Relaxed structures from a DFT study of Ti on Hf's site next to interstitial O in HfO2 (P21/c)

They can include metastable forms, forms that only their symmetry keeps from distorting, and reference structures, such as a clean host or a free molecule. Many lattices were held, and may come from another functional. Learned potentials proposed many of the starting structures, and made any amorphous part.

A supercell with the defect (31 Hf, 65 O and 1 Ti atoms, charge +2), relaxed in r2SCAN:
97
Lattice="1.7293 0 -10.4475 9.3624 0 5.2101 -5.1136 -10.3633 0.0068" pbc="T T T"
O -1.335 -8.606 -9.62
Hf 0.411 -2.374 -9.358
Hf -2.484 -10.145 -8.899
O 4.358 -0.852 -8.661
O -0.775 -6.005 -8.634
O 1.062 -3.851 -7.952
O 1.012 -8.998 -7.945
O 1.544 -6.514 -7.739
O 1.547 -1.333 -7.722
O -1.761 -9.516 -7.001
O 3.372 -4.33 -7.046
Hf -0.031 -5.396 -6.753
Hf 5.08 -5.397 -6.741
Hf 5.081 -0.211 -6.738
Hf 2.207 -7.983 -6.319
Hf 2.227 -2.818 -6.35
Hf 7.303 -2.795 -6.312
O -1.187 -6.924 -6.05
O 3.921 -1.735 -6.053
O 3.922 -6.907 -6.027
O 0.63 -9.089 -5.335
O 5.731 -9.111 -5.325
O 0.606 -3.869 -5.315
O 5.736 -3.92 -5.336
O 1.124 -6.404 -5.136
O 6.229 -6.429 -5.112
O 1.15 -1.307 -5.075
O 6.217 -1.25 -5.12
O 2.953 -8.651 -4.437
O -2.19 -8.605 -4.381
O 2.944 -3.475 -4.442
O 8.043 -3.444 -4.414
Hf -0.448 -7.547 -4.154
Ti -0.154 -2.434 -4.229
Hf 4.652 -2.378 -4.152
Hf 4.667 -7.554 -4.124
Hf -3.352 -10.13 -3.682
Hf 1.765 -10.137 -3.712
Hf 1.798 -4.984 -3.694
Hf 6.855 -4.949 -3.694
O -1.614 -5.971 -3.481
O 3.503 -6.058 -3.396
O 3.477 -0.861 -3.432
O 8.581 -0.892 -3.403
O 0.254 -3.815 -2.792
O 0.185 -9.029 -2.726
O 5.3 -9.025 -2.717
O 5.301 -3.826 -2.715
O 0.598 -1.34 -2.564
O 0.672 -6.519 -2.521
O 5.808 -6.505 -2.488
O 5.799 -1.325 -2.514
O -2.65 -9.519 -1.781
O 2.497 -9.512 -1.813
O 2.516 -4.328 -1.788
O 7.602 -4.293 -1.727
Hf -0.883 -5.389 -1.544
Hf 4.241 -5.403 -1.508
Hf 4.204 -0.21 -1.546
Hf 9.328 -0.224 -1.54
Hf 1.313 -7.998 -1.107
Hf 6.44 -7.995 -1.089
Hf 1.326 -2.807 -1.113
Hf 6.44 -2.727 -1.139
O -2.062 -6.9 -0.833
O 3.037 -6.926 -0.814
O 3.061 -1.747 -0.833
O 8.242 -1.769 -0.728
O 4.879 -9.153 -0.103
O -0.292 -9.09 -0.111
O -0.245 -3.917 -0.148
O 5.018 -3.928 -0.078
O 5.33 -6.473 0.118
O 0.248 -6.44 0.094
O 0.262 -1.248 0.098
O 5.357 -1.246 0.093
O 2.072 -8.741 0.775
O 2.073 -3.465 0.791
O 7.288 -3.288 0.944
Hf 3.751 -7.594 1.068
Hf -1.347 -7.511 1.084
Hf 3.775 -2.378 1.08
Hf 0.734 -10.087 1.5
Hf 0.896 -4.978 1.505
Hf 5.938 -5.068 1.575
O 7.628 -1.009 1.679
O 2.614 -6.075 1.8
O 7.346 -2.372 2.107
O 4.403 -9.046 2.503
O 4.431 -3.841 2.497
O 4.93 -6.523 2.709
O 4.915 -1.309 2.713
O 1.647 -9.504 3.347
O 6.722 -4.357 3.428
Hf 8.498 -0.173 3.745
Hf 5.577 -7.981 4.149
O 7.277 -1.659 4.431

A supercell with the defect (31 Hf, 65 O and 1 Ti atoms, charge +2), relaxed in HSE06:
97
Lattice="1.7293 0 -10.4475 9.3624 0 5.2101 -5.1136 -10.3633 0.0068" pbc="T T T"
O -1.324 -8.623 -9.636
Hf 0.406 -2.371 -9.36
Hf -2.479 -10.145 -8.899
O -0.782 -6.02 -8.619
O 4.346 -0.872 -8.644
O 1.025 -9.002 -7.956
O 1.077 -3.853 -7.962
O 1.535 -6.513 -7.733
O 1.538 -1.33 -7.716
O 3.386 -4.312 -7.067
O -1.749 -9.499 -7.019
Hf -0.034 -5.397 -6.756
Hf 5.076 -5.396 -6.74
Hf 5.08 -0.213 -6.739
Hf 2.235 -2.819 -6.355
Hf 2.215 -7.985 -6.322
Hf 7.311 -2.797 -6.312
O -1.196 -6.907 -6.035
O 3.911 -6.89 -6.009
O 3.911 -1.719 -6.036
O 0.643 -9.086 -5.345
O 5.742 -9.112 -5.334
O 0.612 -3.857 -5.323
O 5.747 -3.919 -5.342
O 1.114 -6.401 -5.13
O 6.219 -6.432 -5.103
O 1.148 -1.313 -5.064
O 6.206 -1.251 -5.114
O 2.965 -8.668 -4.458
O 2.958 -3.495 -4.464
O -2.178 -8.619 -4.398
O 8.052 -3.455 -4.427
Hf -0.449 -7.543 -4.156
Ti -0.142 -2.428 -4.239
Hf 4.649 -2.379 -4.154
Hf 4.662 -7.553 -4.124
Hf -3.345 -10.126 -3.681
Hf 1.77 -10.136 -3.715
Hf 1.804 -4.982 -3.693
Hf 6.861 -4.948 -3.693
O -1.623 -5.982 -3.465
O 3.492 -6.076 -3.377
O 3.469 -0.877 -3.415
O 8.572 -0.904 -3.388
O 0.268 -3.804 -2.807
O 0.198 -9.029 -2.734
O 5.312 -9.025 -2.725
O 5.314 -3.826 -2.721
O 0.588 -1.335 -2.564
O 0.661 -6.514 -2.513
O 5.798 -6.502 -2.48
O 5.793 -1.325 -2.504
O -2.636 -9.502 -1.799
O 2.509 -9.496 -1.832
O 2.53 -4.311 -1.807
O 7.612 -4.279 -1.742
Hf -0.892 -5.392 -1.541
Hf 4.24 -5.405 -1.507
Hf 4.202 -0.212 -1.547
Hf 9.324 -0.223 -1.544
Hf 1.318 -7.997 -1.109
Hf 6.446 -7.997 -1.088
Hf 1.331 -2.808 -1.117
Hf 6.447 -2.725 -1.14
O -2.067 -6.893 -0.816
O 3.026 -6.91 -0.797
O 3.051 -1.729 -0.817
O 8.246 -1.762 -0.717
O -0.232 -3.916 -0.16
O 4.891 -9.155 -0.11
O -0.277 -9.091 -0.118
O 5.04 -3.931 -0.083
O 5.317 -6.477 0.127
O 0.237 -6.442 0.101
O 0.253 -1.249 0.102
O 5.346 -1.248 0.097
O 2.08 -8.752 0.756
O 2.087 -3.484 0.768
O 7.295 -3.259 0.97
Hf 3.744 -7.596 1.068
Hf -1.349 -7.513 1.085
Hf 3.771 -2.377 1.079
Hf 0.743 -10.088 1.496
Hf 0.903 -4.978 1.502
Hf 5.935 -5.076 1.584
O 7.615 -1.049 1.689
O 2.605 -6.092 1.818
O 7.323 -2.381 2.1
O 4.415 -9.046 2.499
O 4.439 -3.842 2.49
O 4.922 -6.519 2.717
O 4.906 -1.307 2.718
O 1.66 -9.493 3.327
O 6.715 -4.366 3.43
Hf 8.497 -0.175 3.746
Hf 5.582 -7.983 4.151
O 7.269 -1.645 4.447

A supercell with the defect (31 Hf, 65 O and 1 Ti atoms, charge +2), relaxed in PBEsol:
97
Lattice="1.7293 0 -10.4475 9.3624 0 5.2101 -5.1136 -10.3633 0.0068" pbc="T T T"
O -1.333 -8.606 -9.621
Hf 0.413 -2.37 -9.358
Hf -2.486 -10.14 -8.898
O 4.358 -0.851 -8.659
O -0.778 -6.006 -8.631
O 1.062 -3.85 -7.95
O 1.01 -8.996 -7.943
O 1.543 -6.514 -7.74
O 1.546 -1.334 -7.723
O -1.758 -9.516 -7.003
O 3.372 -4.33 -7.046
Hf -0.029 -5.401 -6.752
Hf 5.08 -5.401 -6.741
Hf 5.084 -0.216 -6.737
Hf 2.206 -7.989 -6.32
Hf 2.222 -2.821 -6.347
Hf 7.3 -2.8 -6.312
O 3.918 -1.735 -6.051
O -1.192 -6.922 -6.047
O 3.92 -6.908 -6.025
O 0.631 -9.091 -5.334
O 5.732 -9.112 -5.322
O 0.608 -3.874 -5.313
O 5.736 -3.921 -5.334
O 1.123 -6.407 -5.137
O 6.228 -6.428 -5.113
O 1.146 -1.305 -5.076
O 6.218 -1.25 -5.123
O 2.956 -8.651 -4.439
O -2.188 -8.608 -4.383
O 2.946 -3.474 -4.442
O 8.046 -3.445 -4.418
Hf -0.446 -7.544 -4.154
Ti -0.16 -2.437 -4.225
Hf 4.654 -2.373 -4.152
Hf 4.669 -7.549 -4.123
Hf -3.356 -10.128 -3.684
Hf 1.764 -10.133 -3.712
Hf 1.795 -4.979 -3.696
Hf 6.853 -4.944 -3.693
O -1.617 -5.975 -3.476
O 3.501 -6.058 -3.394
O 3.473 -0.863 -3.43
O 8.579 -0.892 -3.402
O 0.252 -3.818 -2.788
O 0.187 -9.03 -2.725
O 5.301 -9.024 -2.714
O 5.3 -3.826 -2.713
O 0.594 -1.343 -2.563
O 0.671 -6.521 -2.522
O 5.807 -6.506 -2.49
O 5.797 -1.327 -2.518
O -2.647 -9.519 -1.783
O 2.499 -9.515 -1.812
O 2.516 -4.328 -1.79
O 7.605 -4.291 -1.732
Hf -0.878 -5.394 -1.543
Hf 4.242 -5.408 -1.507
Hf 4.205 -0.215 -1.547
Hf 9.331 -0.231 -1.536
Hf 1.311 -8.004 -1.107
Hf 6.437 -8 -1.088
Hf 1.324 -2.811 -1.114
Hf 6.437 -2.732 -1.14
O -2.067 -6.895 -0.829
O 3.034 -6.925 -0.812
O 3.058 -1.746 -0.83
O 8.239 -1.773 -0.724
O 4.877 -9.152 -0.101
O -0.294 -9.088 -0.113
O -0.243 -3.918 -0.144
O 5.018 -3.928 -0.076
O 5.329 -6.472 0.116
O 0.247 -6.439 0.092
O 0.261 -1.247 0.099
O 5.355 -1.244 0.089
O 2.072 -8.74 0.775
O 2.075 -3.465 0.79
O 7.289 -3.292 0.936
Hf 3.752 -7.588 1.069
Hf -1.346 -7.505 1.084
Hf 3.776 -2.374 1.08
Hf 0.729 -10.082 1.498
Hf 0.893 -4.973 1.505
Hf 5.937 -5.064 1.576
O 7.625 -1.004 1.676
O 2.611 -6.073 1.802
O 7.371 -2.362 2.104
O 4.403 -9.043 2.507
O 4.432 -3.84 2.5
O 4.929 -6.522 2.707
O 4.919 -1.312 2.709
O 1.648 -9.507 3.345
O 6.729 -4.351 3.422
Hf 8.503 -0.175 3.746
Hf 5.575 -7.985 4.149
O 7.277 -1.662 4.427

A supercell with the defect (31 Hf, 65 O and 1 Ti atoms, charge +2), relaxed in RPBE:
97
Lattice="1.7293 0 -10.4475 9.3624 0 5.2101 -5.1136 -10.3633 0.0068" pbc="T T T"
O -1.359 -8.571 -9.587
Hf 0.414 -2.374 -9.356
Hf -2.487 -10.145 -8.899
O -0.756 -5.974 -8.664
O 4.383 -0.811 -8.699
O 0.993 -8.992 -7.934
O 1.046 -3.849 -7.942
O 1.559 -6.518 -7.75
O 1.562 -1.338 -7.733
O -1.788 -9.553 -6.965
O 3.346 -4.369 -7.009
Hf -0.029 -5.397 -6.754
Hf 5.083 -5.399 -6.744
Hf 5.082 -0.21 -6.737
Hf 2.203 -7.982 -6.317
Hf 2.224 -2.819 -6.349
Hf 7.292 -2.794 -6.304
O -1.168 -6.957 -6.082
O 3.946 -6.943 -6.061
O 3.946 -1.774 -6.089
O 0.615 -9.094 -5.325
O 5.716 -9.115 -5.314
O 0.598 -3.881 -5.309
O 5.719 -3.926 -5.325
O 1.139 -6.402 -5.145
O 6.243 -6.425 -5.122
O 1.16 -1.299 -5.088
O 6.229 -1.245 -5.127
O 2.931 -8.615 -4.402
O 2.919 -3.435 -4.403
O 8.022 -3.416 -4.382
O -2.216 -8.568 -4.343
Hf -0.447 -7.547 -4.154
Ti -0.15 -2.438 -4.23
Hf 4.654 -2.376 -4.15
Hf 4.671 -7.552 -4.124
Hf -3.356 -10.13 -3.681
Hf 1.761 -10.136 -3.709
Hf 1.794 -4.984 -3.694
Hf 6.849 -4.951 -3.692
O -1.592 -5.937 -3.514
O 3.498 -0.823 -3.467
O 3.529 -6.018 -3.43
O 8.6 -0.862 -3.427
O 0.24 -3.815 -2.781
O 0.169 -9.025 -2.716
O 5.284 -9.021 -2.707
O 5.284 -3.823 -2.704
O 0.612 -1.344 -2.572
O 0.686 -6.524 -2.531
O 5.822 -6.509 -2.496
O 5.81 -1.328 -2.525
O 2.474 -9.547 -1.778
O -2.676 -9.559 -1.744
O 2.489 -4.366 -1.749
O 7.583 -4.324 -1.7
Hf -0.875 -5.386 -1.549
Hf 4.243 -5.399 -1.507
Hf 4.207 -0.211 -1.545
Hf 9.332 -0.225 -1.538
Hf 1.31 -7.999 -1.106
Hf 6.435 -7.995 -1.087
Hf 1.323 -2.805 -1.113
Hf 6.439 -2.73 -1.141
O -2.045 -6.926 -0.867
O 3.088 -1.787 -0.869
O 3.06 -6.959 -0.849
O 8.256 -1.795 -0.753
O 4.863 -9.153 -0.093
O -0.311 -9.091 -0.104
O -0.261 -3.918 -0.138
O 5 -3.924 -0.067
O 5.344 -6.465 0.108
O 0.263 -6.436 0.083
O 0.277 -1.246 0.089
O 5.372 -1.242 0.086
O 2.057 -8.719 0.804
O 2.046 -3.426 0.829
O 7.294 -3.3 0.934
Hf 3.756 -7.592 1.067
Hf -1.346 -7.509 1.081
Hf 3.777 -2.379 1.08
Hf 0.725 -10.086 1.505
Hf 0.891 -4.977 1.505
Hf 5.942 -5.063 1.571
O 7.647 -0.984 1.651
O 2.634 -6.041 1.764
O 7.356 -2.356 2.101
O 4.386 -9.043 2.511
O 4.418 -3.839 2.507
O 4.943 -6.531 2.699
O 4.922 -1.316 2.709
O 1.628 -9.53 3.375
O 6.712 -4.369 3.451
Hf 8.5 -0.175 3.745
Hf 5.573 -7.982 4.149
O 7.282 -1.674 4.42
